Relaxed point defects in RbLaI4 (C2/c)

Each is one defect in a periodic cell, named by the atoms that it adds and removes. Nearby atoms may have rearranged, and its site needn't be the most stable one. Unless it was free, the lattice is the bulk crystal's, which may come from another functional.

One I vacancy (I31La8Rb8, charge +1), relaxed in r2SCAN+rVV10:
47
Lattice="-9.096 -8.5773 7.5739 9.096 -8.5773 -7.5739 4.7676 0 14.1289" pbc="T T T"
I 6.518 -7.032 -5.411
I 5.936 -10.94 -4.368
I 9.099 -8.814 -2.579
La 5.962 -8.121 -2.462
I 4.337 -5.515 -2.174
I 2.842 -13.725 -2.117
I 3.598 -9.795 -1.282
I 6.81 -7.582 0.6
I 1.529 -15.9 1.129
Rb -0.666 -12.38 1.06
I 7.128 -11.835 1.165
Rb 4.911 -4.437 1.308
La 4.804 -9.856 1.695
I 1.405 -3.339 1.728
La -0.531 -0.974 1.934
I 2.718 -12.096 2.112
I 2.629 -7.502 2.148
I 5.391 -9.655 4.817
I 5.366 -5.183 4.843
I -6.092 -9.741 5.234
La 3.182 -7.299 5.294
Rb 3.32 -12.937 5.507
I 0.892 -5.238 5.562
I 1.108 -9.763 5.772
Rb -2.684 -5.136 5.762
I 3.69 -7.426 8.45
Rb 7.496 -12.767 8.576
I 4.011 -11.777 8.8
La 1.598 -9.857 8.942
I 5.118 -3.419 8.897
I -0.61 -12.04 9.008
Rb 1.554 -4.23 8.988
I -0.569 -7.483 9.417
La 5.524 -16.009 12.13
I 2.035 -9.773 12.126
I 3.111 -14.112 12.223
I 2.186 -5.273 12.442
Rb 5.675 -4.354 12.365
Rb -0.249 -12.915 12.539
La -0.089 -7.357 12.586
I -2.274 -5.174 12.733
I -2.263 -9.704 13.029
I 3.476 -1.224 12.98
I 0.389 -7.445 15.767
I 0.609 -11.836 15.904
La -1.748 -9.892 16.178
I -3.872 -7.476 16.536

One I vacancy (I31La8Rb8, charge -1), relaxed in r2SCAN+rVV10:
47
Lattice="-9.096 -8.5773 7.5739 9.096 -8.5773 -7.5739 4.7676 0 14.1289" pbc="T T T"
La 8.232 -9.692 -5.635
I 6.19 -7.32 -5.031
I 8.717 -9.6 -2.443
I 3.184 -14.033 -2.026
I 4.014 -10.046 -1.786
I 4.465 -5.113 -1.799
La 6.12 -7.762 -1.722
I 7.088 -7.336 1.238
I 7.181 -11.872 1.258
La 4.898 -9.711 1.312
I 1.3 -15.927 1.369
Rb -0.864 -12.822 1.677
Rb 4.892 -4.303 1.664
I 1.457 -3.156 1.676
I 2.517 -11.819 1.82
I 2.686 -7.375 1.994
I 5.466 -9.613 4.612
Rb 3.477 -12.653 5.118
I 5.443 -5.195 5.087
I -6.099 -9.758 5.241
La 3.256 -7.391 5.154
I 0.943 -5.331 5.469
Rb -2.5 -4.308 5.455
I 1.081 -9.783 5.626
I 3.728 -7.453 8.359
I 3.811 -11.913 8.62
Rb 7.307 -12.838 8.753
La 1.562 -9.782 8.805
Rb 1.541 -4.317 8.886
I 5.025 -3.303 8.942
I -0.721 -11.887 8.974
I -0.596 -7.444 9.407
I 2.026 -9.793 12.008
La 5.599 -15.998 12.309
I 2.231 -5.326 12.316
I 3.32 -13.9 12.441
Rb -0.174 -12.901 12.432
Rb 5.688 -4.281 12.395
La -0.056 -7.39 12.582
I -2.258 -5.236 12.847
I 3.439 -1.155 12.872
I -2.279 -9.71 13.013
I 0.386 -7.451 15.76
I 0.454 -11.877 15.882
La -1.813 -9.794 16.191
I 1.66 -3.24 16.196
I -3.947 -7.427 16.697

One Rb vacancy (I32La8Rb7, charge -1), relaxed in r2SCAN+rVV10:
47
Lattice="-9.096 -8.5773 7.5739 9.096 -8.5773 -7.5739 4.7676 0 14.1289" pbc="T T T"
I 8.73 -9.717 -2.581
I 3.149 -13.861 -2.066
La 6.616 -7.282 -2.131
I 4.284 -5.273 -1.823
I 4.455 -9.689 -1.627
I 7.039 -7.439 1.071
I 1.354 -16.087 1.33
I 7.203 -11.87 1.327
La 4.877 -9.836 1.539
Rb 4.909 -4.296 1.582
I 1.406 -3.346 1.615
I 2.64 -11.877 1.75
La -0.838 -1.21 1.82
I 2.759 -7.431 2.073
I 5.366 -9.713 4.731
I 5.495 -5.259 5.019
Rb 3.184 -12.86 5.146
La 3.228 -7.346 5.228
I -0.233 -13.839 5.255
I -6.132 -9.706 5.259
I 0.964 -5.259 5.478
Rb -2.51 -4.251 5.468
I 1.05 -9.678 5.731
I 3.709 -7.443 8.402
I 3.82 -11.877 8.587
Rb 7.295 -12.878 8.656
La 1.548 -9.819 8.888
I 10.845 -7.497 8.871
Rb 1.548 -4.293 8.898
I 4.982 -3.301 8.868
I -0.72 -11.89 9.163
I -0.598 -7.431 9.379
I 2.029 -9.69 12.046
La 5.579 -15.87 12.33
I 2.135 -5.27 12.314
Rb 5.606 -4.26 12.298
I 3.329 -13.847 12.485
Rb -0.09 -12.877 12.61
La -0.138 -7.347 12.556
I -2.406 -5.262 12.787
I 3.449 -1.135 12.778
I -2.279 -9.717 13.032
I 0.34 -7.443 15.71
I 0.459 -11.89 16.006
La -1.783 -9.851 16.222
I 1.687 -3.347 16.154
I -3.935 -7.448 16.702

One interstitial I atom (I33La8Rb8, charge +1), relaxed in r2SCAN+rVV10:
49
Lattice="-9.096 -8.5773 7.5739 9.096 -8.5773 -7.5739 4.7676 0 14.1289" pbc="T T T"
I 8.526 -9.858 -2.484
I 2.942 -13.671 -2.234
La 6.333 -7.531 -2.13
I 4.581 -5.008 -1.932
I 4.153 -9.713 -1.579
I 7.017 -7.514 0.978
I 7.064 -12.005 1.158
La 4.893 -9.877 1.582
Rb 4.948 -4.259 1.591
I 1.362 -3.451 1.684
I 2.583 -11.892 1.845
La -0.602 -1.081 1.861
I 2.799 -7.458 2.047
Rb -1.003 -12.207 2.177
I 1.136 -15.389 3.019
I 5.484 -9.685 4.707
I 5.519 -5.217 5.012
La 3.282 -7.324 5.211
Rb 3.439 -12.866 5.262
Rb -2.588 -4.444 5.28
I -0.116 -14.086 5.386
I 0.915 -5.379 5.481
I 1.205 -9.81 5.611
I -6.844 -8.112 8.235
Rb 7.492 -12.76 8.405
I 3.75 -7.514 8.37
I 3.978 -11.946 8.721
I -0.549 -12.145 8.78
La 1.645 -9.92 8.796
I 10.972 -7.364 8.85
Rb 1.485 -4.341 8.886
I 4.922 -3.24 8.89
I -0.548 -7.602 9.289
La 5.521 -15.828 11.919
I 2.055 -9.864 11.975
Rb -0.069 -12.999 12.309
I 2.268 -5.373 12.286
Rb 5.732 -4.268 12.283
La -0.017 -7.424 12.442
I -2.236 -5.29 12.622
I -2.251 -9.754 12.834
I 3.565 -1.073 12.808
I 3.44 -13.873 13.04
I 0.38 -7.53 15.627
I 0.25 -12.051 15.802
La -1.871 -9.846 15.983
I 1.814 -3.082 16.08
I -3.977 -7.383 16.383
I -1.312 -9.588 19.139

One interstitial I atom (I33La8Rb8, charge -1), loosely relaxed in r2SCAN+rVV10:
49
Lattice="-9.096 -8.5773 7.5739 9.096 -8.5773 -7.5739 4.7676 0 14.1289" pbc="T T T"
I 8.699 -9.693 -2.473
I 3.155 -13.766 -2.001
La 6.455 -7.413 -1.948
I 4.18 -5.333 -1.806
I 4.382 -9.839 -1.431
I 7.004 -7.567 1.184
I 7.345 -11.903 1.342
I 1.262 -15.902 1.489
Rb 4.969 -4.337 1.592
I 1.58 -3.082 1.673
La 4.91 -10.052 1.759
La -0.822 -1.163 1.935
I 2.79 -7.594 2.027
Rb -1.052 -12.614 2.082
I 2.715 -12.12 2.366
I 5.512 -9.622 4.834
I 5.442 -5.224 5.011
La 3.226 -7.382 5.202
I 0.969 -5.268 5.304
I -0.405 -13.872 5.387
Rb -2.471 -4.354 5.545
I 1.015 -9.676 5.669
Rb 3.125 -14.592 5.858
I 3.567 -1.019 6.85
I 3.645 -7.446 8.346
I 3.811 -11.847 8.371
Rb 1.891 -3.797 8.492
Rb 7.335 -12.737 8.585
La 1.528 -9.824 8.812
I 10.803 -7.454 8.991
I 5.448 -3.919 9.043
I -0.631 -12.018 9.132
I -0.62 -7.443 9.21
I 5.047 -15.584 9.347
I 2.127 -9.519 11.945
I 1.98 -4.998 12.013
La 5.629 -15.798 12.426
La -0.148 -7.213 12.377
I -2.077 -9.746 12.543
Rb 5.495 -4.19 12.514
Rb -0.105 -12.882 12.575
I 3.418 -13.626 12.75
I -2.514 -5.227 12.691
I 3.39 -0.958 12.923
I -0.077 -7.4 15.552
I 0.226 -11.469 15.803
La -2.532 -9.721 15.771
I 1.823 -3.41 16.207
I -1.647 -9.635 19.029

One interstitial Rb atom (I32La8Rb9, charge +1), relaxed in r2SCAN+rVV10:
49
Lattice="-9.096 -8.5773 7.5739 9.096 -8.5773 -7.5739 4.7676 0 14.1289" pbc="T T T"
I 8.726 -9.716 -2.59
I 3.003 -13.801 -2.176
La 6.627 -7.293 -2.132
I 4.474 -5.133 -1.773
I 4.456 -9.612 -1.687
I 7.075 -7.428 1.074
I 1.298 -15.972 1.289
I 7.181 -11.844 1.281
I 2.588 -11.806 1.523
La 4.891 -9.789 1.478
I 1.423 -3.3 1.607
Rb 4.903 -4.185 1.685
Rb -0.826 -12.851 1.767
La -0.837 -1.229 1.807
I 2.783 -7.396 2.02
I 5.393 -9.695 4.641
Rb 3.389 -12.818 4.835
I 5.433 -5.293 5.061
I -6.143 -9.691 5.25
La 3.178 -7.385 5.196
I 0.015 -13.978 5.324
Rb -2.564 -4.314 5.442
I 0.914 -5.326 5.482
I 1.058 -9.793 5.691
I 3.759 -12.067 8.387
I 3.736 -7.588 8.368
Rb 7.294 -12.853 8.512
Rb 1.558 -15.002 8.803
I 10.915 -7.372 8.85
La 1.562 -9.886 8.852
Rb 1.512 -4.458 8.933
I 4.969 -3.337 8.902
I -0.644 -12.065 9.25
I -0.625 -7.597 9.375
I 2.04 -9.842 12.016
La 5.577 -15.929 12.268
I 3.133 -13.99 12.335
I 2.203 -5.405 12.349
Rb 5.666 -4.364 12.317
La -0.085 -7.447 12.555
I -2.315 -5.329 12.678
Rb -0.255 -12.858 12.789
I 3.454 -1.167 12.758
I -2.312 -9.757 13.056
I 0.289 -7.486 15.734
I 0.485 -11.888 16.126
La -1.83 -9.88 16.221
I 1.644 -3.27 16.154
I -3.984 -7.485 16.636

I in place of one Rb atom (I33La8Rb7, charge -2), loosely relaxed in r2SCAN+rVV10:
48
Lattice="-9.096 -8.5773 7.5739 9.096 -8.5773 -7.5739 4.7676 0 14.1289" pbc="T T T"
I 8.788 -9.738 -2.456
I 2.837 -13.709 -2.212
La 6.655 -7.318 -2.035
I 4.218 -5.458 -1.576
I 4.506 -9.73 -1.527
I 1.387 -16.131 1.201
I 7.143 -7.504 1.155
I 7.225 -11.935 1.383
La 4.954 -9.852 1.638
I 1.524 -3.432 1.607
Rb 5.058 -4.343 1.724
I 2.789 -11.954 1.808
La -0.659 -1.228 1.909
I 2.828 -7.47 2.155
I 5.374 -9.755 4.835
Rb 3.178 -12.96 5.216
I 5.585 -5.296 5.167
La 3.27 -7.33 5.306
I -0.318 -13.724 5.423
I 0.876 -5.361 5.478
Rb -2.719 -4.397 5.598
I 1.104 -9.708 5.826
Rb 7.512 -12.755 8.504
I 3.723 -7.386 8.479
I 4.012 -11.757 8.58
I 4.685 -2.873 8.832
Rb 1.51 -4.336 8.877
La 1.638 -9.854 8.971
I 10.913 -7.573 8.975
I -0.537 -7.481 9.414
I -0.574 -11.906 9.512
I 2.011 -15.161 10.963
I 2.296 -9.552 12.075
Rb 5.687 -3.978 12.163
La 4.901 -15.428 12.253
I 2.198 -5.195 12.309
La -0.008 -7.347 12.585
I -2.368 -5.352 12.73
I 3.366 -1.15 12.978
Rb 0.486 -12.776 13.064
I -2.035 -9.794 13.06
I 3.975 -12.999 13.931
I 0.483 -7.475 15.725
La -1.908 -9.622 16.296
I 1.918 -3.464 16.276
I 0.024 -11.972 16.513
I -3.796 -7.102 16.468
I -1.746 -9.267 19.407

I in place of one Rb atom (I33La8Rb7, charge -1, atomic moments summing to 0.7 μB), relaxed in r2SCAN+rVV10:
48
Lattice="-9.096 -8.5773 7.5739 9.096 -8.5773 -7.5739 4.7676 0 14.1289" pbc="T T T"
I 8.807 -9.742 -2.487
I 2.963 -13.717 -2.111
La 6.652 -7.339 -2.05
I 4.246 -5.429 -1.656
I 4.502 -9.761 -1.586
I 7.099 -7.544 1.148
I 1.423 -16.065 1.261
I 7.15 -11.961 1.394
La 4.868 -9.874 1.586
I 1.579 -3.315 1.599
Rb 5.057 -4.353 1.677
I 2.57 -11.869 1.773
La -0.678 -1.211 1.901
I 2.804 -7.443 2.139
I 5.349 -9.762 4.776
I 5.53 -5.299 5.137
Rb 3.166 -12.899 5.171
I -6.315 -9.424 5.336
La 3.241 -7.37 5.296
I -0.28 -13.793 5.408
I 0.946 -5.306 5.477
Rb -2.575 -4.349 5.544
I 1.069 -9.701 5.851
I 3.721 -7.41 8.476
Rb 7.487 -12.752 8.577
I 4.009 -11.764 8.57
I 10.915 -7.559 8.947
Rb 1.51 -4.301 8.889
I 4.842 -3.048 8.886
La 1.633 -9.85 8.994
I -0.565 -11.973 9.389
I -0.552 -7.486 9.437
I 2.362 -14.627 11.263
I 2.115 -9.647 12.146
La 5.284 -15.626 12.299
I 2.168 -5.201 12.323
Rb 5.663 -4.123 12.254
La -0.074 -7.306 12.606
I -2.382 -5.267 12.802
I 3.443 -1.103 12.898
Rb -0.116 -12.736 12.957
I -2.223 -9.669 13.1
I 3.778 -13.182 13.774
I 0.433 -7.437 15.755
I 1.914 -3.429 16.221
La -1.817 -9.717 16.313
I 0.287 -11.911 16.384
I -3.807 -7.238 16.591

I in place of one La atom (I33La7Rb8, charge +2), relaxed in r2SCAN+rVV10:
48
Lattice="-9.096 -8.5773 7.5739 9.096 -8.5773 -7.5739 4.7676 0 14.1289" pbc="T T T"
I 8.745 -9.78 -2.815
I 3.045 -13.787 -2.019
La 6.559 -7.322 -2.046
I 4.375 -5.218 -1.886
I 4.517 -9.777 -1.695
I 7.085 -7.463 1.037
I 7.277 -11.736 1.213
I 1.247 -16.175 1.445
La 4.87 -9.83 1.53
Rb 4.986 -4.203 1.584
I 1.167 -3.303 1.589
Rb -0.842 -12.354 1.839
I 2.767 -12.09 1.794
I -0.836 -1.189 1.83
I 2.784 -7.348 1.986
I 5.356 -9.686 4.672
I -0.192 -14 5.036
I 5.482 -5.192 5.033
La 3.241 -7.301 5.213
Rb 3.218 -12.827 5.322
I -6.208 -9.775 5.35
I 1.034 -5.141 5.391
Rb -2.507 -4.638 5.585
I 1.058 -9.65 5.704
I 3.732 -7.437 8.376
Rb 7.194 -12.773 8.645
I 3.74 -11.943 8.785
I 10.951 -7.59 8.775
La 1.541 -9.782 8.893
Rb 1.551 -4.369 8.892
I -0.662 -11.939 8.999
I 4.91 -3.155 8.975
I -0.628 -7.421 9.407
I 2.005 -9.656 12.083
Rb 5.597 -4.648 12.173
La 5.627 -15.886 12.271
I 2.057 -5.143 12.397
Rb -0.145 -12.832 12.459
La -0.161 -7.298 12.574
I 3.277 -13.991 12.767
I -2.407 -5.201 12.767
I 3.442 -1.191 13.032
I -2.285 -9.673 13.123
I 0.294 -7.335 15.806
I 0.314 -12.076 15.994
I 1.928 -3.306 16.169
La -1.79 -9.819 16.257
I -4.003 -7.46 16.766

Rb in place of one I atom (I31La8Rb9, charge +2), relaxed in r2SCAN+rVV10:
48
Lattice="-9.096 -8.5773 7.5739 9.096 -8.5773 -7.5739 4.7676 0 14.1289" pbc="T T T"
La 7.671 -9.122 -6.034
I 8.509 -9.679 -2.981
La 6.356 -7.439 -2.051
I 3.321 -14.111 -1.738
I 4.272 -5.233 -1.575
I 4.276 -9.862 -1.463
I 7.091 -7.697 1.061
I 6.952 -12.193 1.163
La 4.844 -9.948 1.671
Rb 5.051 -4.408 1.796
I 2.595 -12.104 2.072
Rb -1.006 -11.523 2.091
I 2.759 -7.545 2.125
I -0.486 -14.09 4.575
I 5.299 -9.877 4.826
I -5.947 -9.978 5.074
I 5.695 -5.479 5.137
Rb -2.407 -4.235 5.119
La 3.283 -7.378 5.31
I 1.137 -5.144 5.274
Rb 2.82 -12.945 5.661
I 1.004 -9.663 5.799
I 3.612 -7.412 8.5
Rb 7.435 -12.856 8.653
I 4.787 -3.202 8.716
Rb 1.383 -4.268 8.798
I 3.956 -11.848 8.905
I -7.28 -8.747 8.88
I -0.498 -12.172 8.982
La 1.587 -9.885 8.96
I 9.855 -7.695 9.146
I -0.715 -7.606 9.329
Rb -4.324 -6.473 9.33
Rb 5.551 -4.762 11.868
I 1.938 -9.749 12.141
I 1.946 -5.313 12.201
Rb 0.101 -13.12 12.484
La -0.275 -7.391 12.516
I 3.691 -1.485 12.611
I -2.757 -5.511 12.76
I -2.316 -9.866 12.9
I 3.51 -14.771 14.011
I 0.289 -7.521 15.656
I 0.227 -12.125 15.936
I 1.852 -3.256 15.856
La -1.911 -9.894 16.078
I -3.867 -7.394 16.918
La -3.216 -7.709 20.005

Rb in place of one I atom (I31La8Rb9, charge +1, atomic moments summing to 0.5 μB), loosely relaxed in r2SCAN+rVV10:
48
Lattice="-9.096 -8.5773 7.5739 9.096 -8.5773 -7.5739 4.7676 0 14.1289" pbc="T T T"
La 7.801 -8.981 -6.219
I 8.515 -9.613 -3.011
La 6.35 -7.452 -2.121
I 3.358 -14.212 -1.758
I 4.241 -9.853 -1.476
I 4.19 -5.328 -1.5
I 7.083 -7.697 1.04
I 6.962 -12.182 1.126
La 4.853 -9.939 1.641
Rb 5.08 -4.402 1.797
Rb -0.999 -11.66 2.023
I 2.612 -12.1 2.081
I 2.756 -7.544 2.134
I -0.519 -13.963 4.744
I 5.29 -9.885 4.808
I -5.979 -10.059 5.101
I 5.71 -5.529 5.127
Rb -2.444 -4.142 5.059
La 3.274 -7.393 5.31
I 1.091 -5.195 5.31
Rb 2.853 -12.991 5.658
I 1.024 -9.699 5.814
I 3.609 -7.418 8.494
I 4.814 -3.257 8.638
Rb 7.475 -12.935 8.759
Rb 1.405 -4.242 8.814
I 3.988 -11.819 8.875
I -0.462 -12.197 9.044
La 1.598 -9.892 8.974
I -7.139 -8.812 9.01
I 9.918 -7.573 9.107
Rb -4.332 -6.473 9.199
I -0.716 -7.622 9.328
Rb 5.531 -4.58 11.911
I 1.944 -9.775 12.145
I 1.956 -5.38 12.182
Rb 0.156 -13.189 12.545
La -0.289 -7.424 12.525
I 3.542 -1.512 12.461
I -2.771 -5.548 12.733
I -2.295 -9.898 12.933
I 3.439 -14.597 13.918
I 0.296 -7.521 15.655
I 1.796 -3.118 15.812
I 0.232 -12.029 15.928
La -1.954 -9.837 16.15
I -3.88 -7.396 17.004
La -3.313 -7.823 20.221

Rb in place of one La atom (I32La7Rb9, charge -2), relaxed in r2SCAN+rVV10:
48
Lattice="-9.096 -8.5773 7.5739 9.096 -8.5773 -7.5739 4.7676 0 14.1289" pbc="T T T"
I 8.706 -9.684 -2.15
I 3.094 -13.842 -2.127
La 6.603 -7.365 -2.131
I 4.31 -5.28 -1.765
I 4.34 -9.657 -1.548
I 1.476 -15.865 1.246
I 7.017 -7.414 1.153
I 7.079 -11.985 1.402
La 4.915 -9.799 1.57
Rb 4.994 -4.311 1.595
I 1.678 -3.569 1.591
Rb -0.835 -13.021 1.831
I 2.578 -11.794 1.817
Rb -0.854 -1.32 1.818
I 2.741 -7.501 2.115
I 5.338 -9.738 4.775
I 5.526 -5.3 5.026
Rb 3.18 -12.912 5.178
I -6.024 -9.662 5.198
La 3.21 -7.326 5.229
I -0.292 -13.737 5.336
Rb -2.547 -4.148 5.412
I 0.909 -5.324 5.565
I 1.054 -9.7 5.732
I 3.716 -7.434 8.408
Rb 7.19 -12.887 8.642
I 3.755 -11.887 8.596
I 5.103 -3.412 8.814
La 1.544 -9.766 8.892
Rb 1.547 -4.103 8.901
I 10.712 -7.267 8.969
I -0.664 -11.887 9.186
I -0.611 -7.418 9.379
I 2.015 -9.711 12.054
I 2.183 -5.333 12.229
La 5.579 -15.948 12.346
I 3.453 -1.102 12.342
Rb 5.62 -4.134 12.375
I 3.382 -13.736 12.461
Rb -0.099 -12.92 12.6
La -0.128 -7.326 12.563
I -2.445 -5.305 12.776
I -2.26 -9.734 13.005
I 0.349 -7.512 15.678
I 0.512 -11.8 15.961
La -1.828 -9.807 16.209
I 1.42 -3.602 16.191
I -3.929 -7.423 16.634

La in place of one Rb atom (I32La9Rb7, charge +2), relaxed in r2SCAN+rVV10:
48
Lattice="-9.096 -8.5773 7.5739 9.096 -8.5773 -7.5739 4.7676 0 14.1289" pbc="T T T"
I 8.709 -9.587 -2.597
La 6.421 -7.399 -2.065
I 3.068 -13.744 -1.978
I 4.351 -5.162 -1.921
I 4.26 -9.705 -1.763
I 6.866 -7.611 1.038
I 6.699 -12.081 1.295
I 1.269 -15.872 1.442
La 4.585 -9.869 1.431
I 1.52 -3.153 1.534
Rb 4.943 -4.26 1.608
La -0.84 -13.356 1.833
I 1.844 -11.67 1.824
La -0.834 -1.266 1.828
I 2.622 -7.402 2.022
I 5.187 -9.823 4.542
I -0.465 -13.683 4.961
I 5.56 -5.39 4.987
La 3.186 -7.351 5.216
Rb 3.168 -12.906 5.294
I -5.943 -9.714 5.422
I 1.028 -5.162 5.44
Rb -2.488 -4.503 5.402
I 1.024 -9.71 5.736
I 3.714 -7.509 8.37
Rb 7.252 -12.835 8.623
I 3.752 -12.048 8.777
I 10.919 -7.289 8.762
La 1.549 -9.859 8.896
Rb 1.549 -4.265 8.897
I 5.485 -3.514 8.911
I -0.653 -12.051 9.012
I -0.601 -7.491 9.418
I 2.056 -9.717 12.058
I 2.064 -5.165 12.356
Rb 5.571 -4.499 12.374
Rb -0.092 -12.912 12.484
La -0.1 -7.351 12.576
I 3.556 -13.685 12.836
I -2.47 -5.394 12.828
I 3.456 -0.998 12.812
I -2.102 -9.828 13.245
I 0.471 -7.409 15.771
I 1.252 -11.665 15.956
I 1.58 -3.155 16.237
La -1.501 -9.873 16.356
I -3.773 -7.612 16.744
La -3.334 -7.405 19.848

La in place of one Rb atom (I32La9Rb7, charge +1, atomic moments summing to 0.5 μB), relaxed in r2SCAN+rVV10:
48
Lattice="-9.096 -8.5773 7.5739 9.096 -8.5773 -7.5739 4.7676 0 14.1289" pbc="T T T"
I 8.668 -9.618 -2.582
La 6.402 -7.348 -2.216
I 4.268 -5.161 -1.956
I 3.146 -13.742 -1.939
I 4.242 -9.703 -1.85
I 6.845 -7.594 0.934
I 6.703 -12.101 1.277
La 4.588 -9.859 1.33
I 1.293 -15.9 1.581
Rb 4.951 -4.335 1.555
I 1.531 -3.16 1.609
I 1.903 -11.68 1.732
La -0.84 -13.385 1.834
La -0.84 -1.25 1.828
I 2.607 -7.402 2.012
I 5.184 -9.829 4.482
I -0.398 -13.731 5.009
I 5.584 -5.426 4.954
Rb 3.155 -12.873 5.148
La 3.202 -7.373 5.191
I 1.05 -5.173 5.44
Rb -2.455 -4.363 5.357
I -5.924 -9.713 5.502
I 1.002 -9.693 5.738
I 3.711 -7.505 8.358
I 10.899 -7.319 8.637
Rb 7.245 -12.91 8.68
I 3.749 -12.023 8.65
La 1.548 -9.858 8.896
Rb 1.55 -4.274 8.897
I 5.478 -3.525 8.933
I -0.654 -12.023 9.134
I -0.597 -7.487 9.429
I 2.081 -9.701 12.054
I 2.042 -5.179 12.348
La 5.783 -15.933 12.434
Rb 5.54 -4.356 12.42
Rb -0.073 -12.879 12.634
La -0.113 -7.374 12.598
I 3.494 -13.732 12.789
I 3.502 -1.035 12.793
I -2.497 -5.433 12.853
I -2.102 -9.823 13.301
I 0.483 -7.405 15.781
I 1.186 -11.679 16.038
I 1.559 -3.166 16.172
La -1.5 -9.864 16.45
I -3.748 -7.593 16.856
